Relaxed structures: Cmcm TiSi2(010) on P63/mmc AlTi4N3(0001)

3 cells of TiSi2(010) on 5 of AlTi4N3(0001), with [10-1] along [1-100]; the film is strained by +3.0% and −1.0% in the plane and −0.4% along its normal. The learned potential PET-MAD placed the film on the substrate, for up to three pairs of terminations. DFT then relaxed up to 6 Å on each side of the interface, with the rest of the substrate held and the rest of the film rigid, and the same atoms of each slab alone.

The strained slab of Cmcm TiSi2(010) alone (24 Si and 12 Ti atoms), relaxed in r2SCAN+rVV10:
36
Lattice="0 5.1589 0 -7.4462 -2.5794 0 0 0 25.6" pbc="T T F"
Si -5.711 -1.265 7.128
Si -3.229 1.314 7.132
Si -0.748 3.896 7.131
Si -5.711 1.316 7.155
Si -0.748 1.314 7.157
Si -3.229 3.896 7.157
Ti -6.953 0.026 9.231
Ti -1.989 0.026 9.234
Ti -4.471 2.606 9.232
Si -4.471 0.026 9.662
Si -6.953 2.605 9.662
Si -1.989 2.606 9.663
Si -5.712 -1.263 11.303
Si -3.23 1.316 11.303
Si -0.748 3.896 11.303
Ti -5.712 1.316 11.924
Ti -0.748 1.316 11.924
Ti -3.23 3.896 11.924
Si -6.953 0.028 13.9
Si -4.472 0.026 13.906
Si -1.989 0.028 13.9
Si -6.954 2.606 13.906
Si -4.471 2.607 13.9
Si -1.99 2.606 13.906
Ti -5.715 -1.266 15.857
Ti -3.232 1.314 15.857
Ti -0.75 3.893 15.857
Si -5.714 1.316 16.501
Si -0.75 1.316 16.501
Si -3.232 3.896 16.501
Si -6.954 0.027 18.219
Si -1.989 0.026 18.219
Si -4.471 2.606 18.219
Ti -4.472 0.026 18.393
Ti -6.954 2.605 18.393
Ti -1.99 2.605 18.393

The interface (5 Al, 15 N, 24 Si and 32 Ti atoms), relaxed in r2SCAN+rVV10:
76
Lattice="0 5.1589 0 -7.4462 -2.5794 0 0 0 38.4" pbc="T T F"
Al -5.961 -1.724 7.591
Al -4.472 0.855 7.591
Al -1.493 0.855 7.591
Al -2.982 3.435 7.591
Al -0.004 3.435 7.591
Ti -5.961 -0.001 9.812
Ti -2.983 -0.001 9.812
Ti -0.004 -0.001 9.812
Ti -4.472 2.578 9.812
Ti -1.494 2.578 9.812
N -4.471 -0.861 10.964
N -5.961 1.719 10.964
N -2.982 1.719 10.964
N -0.004 1.719 10.964
N -1.493 4.298 10.964
Ti -5.964 -1.721 12.16
Ti -4.474 0.859 12.16
Ti -1.496 0.859 12.16
Ti -2.985 3.438 12.16
Ti -0.007 3.438 12.16
N -5.965 -0.003 13.408
N -2.99 -0.001 13.409
N -0.009 0.001 13.41
N -4.481 2.577 13.406
N -1.5 2.584 13.407
Ti -4.476 -0.872 14.666
Ti -5.978 1.711 14.666
Ti -3 1.719 14.665
Ti -0.009 1.723 14.667
Ti -1.502 4.305 14.671
N -1.5 0.877 15.828
N -5.988 -1.727 15.873
N -7.439 0.85 15.874
N -4.459 0.852 15.87
N -3.011 3.433 15.871
Ti -5.895 -0.007 17.035
Ti -2.946 0.024 17.025
Ti -0.053 0.016 17.026
Ti -4.554 2.57 17.039
Ti -1.509 2.622 16.994
Si -4.01 -1.154 19.016
Si -1.471 1.247 19.036
Si -6.386 1.432 19.013
Ti -6.456 -1.228 19.681
Ti -3.931 1.358 19.671
Ti -1.474 3.951 19.671
Si -5.195 0.061 21.627
Si -2.711 0.074 21.634
Si -0.231 0.072 21.627
Si -5.193 2.642 21.636
Si -2.708 2.66 21.62
Si -0.233 2.658 21.624
Ti -3.953 -1.216 23.63
Ti -6.435 1.362 23.631
Ti -1.471 1.357 23.63
Si -6.436 -1.218 24.199
Si -3.954 1.361 24.199
Si -1.472 3.94 24.199
Si -5.194 0.069 25.774
Si -0.229 0.069 25.774
Si -2.711 2.648 25.774
Ti -2.71 0.068 26.336
Ti -5.192 2.647 26.336
Ti -0.228 2.647 26.336
Si -6.432 -1.219 28.347
Si -3.949 -1.218 28.33
Si -6.431 1.361 28.33
Si -3.95 1.36 28.347
Si -1.467 1.361 28.33
Si -1.468 3.94 28.347
Ti -5.195 0.065 30.3
Ti -0.231 0.065 30.3
Ti -2.713 2.644 30.3
Si -2.713 0.063 30.869
Si -5.195 2.643 30.869
Si -0.231 2.643 30.869

The strained slab of Cmcm TiSi2(010) alone (24 Si and 12 Ti atoms), relaxed in r2SCAN+rVV10:
36
Lattice="0 5.1589 0 -7.4462 -2.5794 0 0 0 25.6" pbc="T T F"
Si -3.942 -1.21 7.018
Si -6.424 1.37 7.018
Si -1.459 1.369 7.018
Ti -6.424 -1.21 7.484
Ti -3.942 1.37 7.484
Ti -1.46 3.949 7.484
Si -5.183 0.081 9.434
Si -2.701 0.08 9.443
Si -0.219 0.08 9.434
Si -5.183 2.66 9.443
Si -2.701 2.66 9.435
Si -0.219 2.66 9.443
Ti -3.942 -1.209 11.435
Ti -6.424 1.37 11.435
Ti -1.46 1.37 11.435
Si -6.424 -1.209 12.016
Si -3.942 1.371 12.016
Si -1.46 3.95 12.016
Si -5.182 0.079 13.591
Si -0.218 0.079 13.591
Si -2.7 2.658 13.591
Ti -2.699 0.078 14.153
Ti -5.181 2.657 14.153
Ti -0.217 2.657 14.153
Si -3.937 -1.208 16.147
Si -6.419 1.371 16.147
Si -1.455 1.371 16.147
Si -6.42 -1.21 16.164
Si -3.938 1.37 16.164
Si -1.456 3.949 16.164
Ti -5.184 0.075 18.117
Ti -0.219 0.075 18.117
Ti -2.701 2.654 18.117
Si -2.701 0.073 18.686
Si -5.183 2.653 18.686
Si -0.219 2.653 18.686

The interface (5 Al, 15 N, 24 Si and 32 Ti atoms), relaxed in r2SCAN+rVV10:
76
Lattice="0 5.1589 0 -7.4462 -2.5794 0 0 0 36" pbc="T T F"
Al -5.961 -1.724 6.565
Al -4.472 0.855 6.565
Al -1.493 0.855 6.565
Al -2.982 3.435 6.565
Al -0.004 3.435 6.565
Ti -5.961 -0.001 8.786
Ti -2.983 -0.001 8.786
Ti -0.004 -0.001 8.786
Ti -4.472 2.578 8.786
Ti -1.494 2.578 8.786
N -4.471 -0.861 9.938
N -5.961 1.719 9.938
N -2.982 1.719 9.938
N -0.004 1.719 9.938
N -1.493 4.298 9.938
Ti -5.964 -1.721 11.134
Ti -4.474 0.859 11.134
Ti -1.496 0.859 11.134
Ti -2.985 3.438 11.134
Ti -0.007 3.438 11.134
N -5.968 0.002 12.375
N -2.989 -0.005 12.38
N -0.013 0 12.377
N -4.473 2.579 12.376
N -1.501 2.575 12.38
Ti -4.473 -0.865 13.63
Ti -5.971 1.712 13.623
Ti -2.993 1.72 13.648
Ti -0.016 1.711 13.631
Ti -1.502 4.295 13.652
N -5.97 -1.705 14.795
N -4.447 0.856 14.823
N -0.037 3.432 14.828
N -1.498 0.834 14.859
N -2.989 3.414 14.864
Ti -5.964 0.046 15.911
Ti -2.971 -0.038 16.031
Ti -1.517 2.545 16.02
Ti -7.421 2.579 16.003
Ti -4.513 2.578 15.991
Si -6.012 1.446 18.129
Ti -6.016 -1.176 18.29
Ti -3.521 1.405 18.306
Ti -1.05 3.996 18.319
Si -1.041 1.404 18.447
Si -3.53 -1.174 18.516
Si -7.214 0.17 20.148
Si -2.276 0.186 20.225
Si -4.818 2.635 20.191
Ti -7.257 -2.424 20.918
Ti -4.759 0.088 20.896
Ti -2.295 2.752 20.877
Si -3.523 1.425 22.843
Si -6.007 -1.159 22.851
Si -3.523 -1.155 22.861
Si -6.009 1.423 22.856
Si -1.038 1.437 22.858
Si -1.042 4.011 22.851
Ti -7.246 0.138 24.856
Ti -2.282 0.138 24.856
Ti -4.764 2.717 24.856
Si -7.246 -2.442 25.456
Si -4.763 0.138 25.456
Si -2.281 2.717 25.456
Si -6.006 -1.155 27.074
Si -3.524 1.425 27.074
Si -1.042 4.004 27.074
Ti -3.523 -1.156 27.553
Ti -6.005 1.423 27.553
Ti -1.041 1.423 27.553
Si -7.248 -2.444 29.574
Si -7.244 0.131 29.558
Si -4.766 0.135 29.574
Si -2.28 0.131 29.558
Si -4.762 2.71 29.558
Si -2.284 2.715 29.574

The strained slab of Cmcm TiSi2(010) alone (24 Si and 12 Ti atoms), relaxed in r2SCAN+rVV10:
36
Lattice="0 5.1589 0 -7.4462 -2.5794 0 0 0 25.6" pbc="T T F"
Ti -5.987 -1.187 7.128
Ti -3.505 1.392 7.128
Ti -1.022 3.972 7.128
Si -3.505 -1.187 7.28
Si -5.987 1.392 7.28
Si -1.022 1.392 7.28
Si -7.228 0.103 9.017
Si -2.264 0.102 9.017
Si -4.746 2.682 9.017
Ti -7.228 -2.477 9.707
Ti -4.746 0.103 9.707
Ti -2.264 2.682 9.706
Si -5.987 -1.187 11.669
Si -3.505 -1.187 11.683
Si -5.987 1.392 11.683
Si -3.505 1.392 11.669
Si -1.023 1.392 11.683
Si -1.023 3.972 11.669
Ti -7.229 0.103 13.67
Ti -2.265 0.103 13.67
Ti -4.747 2.682 13.67
Si -7.228 -2.477 14.27
Si -4.746 0.103 14.27
Si -2.264 2.682 14.27
Si -5.988 -1.19 15.887
Si -3.506 1.39 15.887
Si -1.024 3.969 15.887
Ti -3.505 -1.191 16.367
Ti -5.987 1.388 16.367
Ti -1.023 1.388 16.367
Si -7.231 -2.479 18.388
Si -7.226 0.096 18.371
Si -4.748 0.1 18.388
Si -2.262 0.096 18.371
Si -4.744 2.675 18.371
Si -2.266 2.68 18.388
